Relaxed surfaces of TaS2 (P63/mmc)

Miller indices refer to the conventional cell with roughly a = 3.3 Å, c = 12.1 Å. A slab's termination, or an adsorbate's site, needn't be the most stable one. Unless it was free, the lattice is the bulk crystal's, which may come from another functional.

A (0001) slab (4 S and 2 Ta atoms, net moment 1.3 μB), relaxed in r2SCAN+rVV10:
6
Lattice="3.3278 0 0 -1.6639 2.8819 0 0 0 24.1092" pbc="T T F"
S 1.664 0.961 7.446
Ta 0 0 9.004
S 1.664 0.961 10.554
S 0 1.921 13.555
Ta 0 0 15.105
S 0 1.921 16.663
